Relaxed crystal structures

Li6Ni9FeO20 (P-1), relaxed in r2SCAN+U:
{"group": "P-1", "cell": {"a": 6.478, "b": 7.559, "c": 7.589, "alpha": 65.69, "beta": 86.64, "gamma": 88.23}, "sites": [["Li", "1a", 0, 0, 0], ["Li", "1f", 0.5, 0, 0.5], ["Li", "2i", 0.2032, 0.7612, 0.7999], ["Li", "2i", 0.3094, 0.2366, 0.6971], ["Ni", "1e", 0.5, 0.5, 0], ["Ni", "2i", 0.0995, 0.9032, 0.3991], ["Ni", "2i", 0.2011, 0.2977, 0.2974], ["Ni", "2i", 0.3023, 0.7, 0.1998], ["Ni", "2i", 0.401, 0.0973, 0.1008], ["Fe", "1g", 0, 0.5, 0.5], ["O", "2i", 0.0251, 0.7631, 0.2595], ["O", "2i", 0.0757, 0.6755, 0.6242], ["O", "2i", 0.1253, 0.1356, 0.1726], ["O", "2i", 0.1711, 0.0357, 0.5473], ["O", "2i", 0.234, 0.5584, 0.0612], ["O", "2i", 0.2793, 0.4365, 0.434], ["O", "2i", 0.3283, 0.9649, 0.9512], ["O", "2i", 0.3747, 0.8633, 0.3262], ["O", "2i", 0.424, 0.3275, 0.8808], ["O", "2i", 0.4766, 0.2348, 0.2395]]}
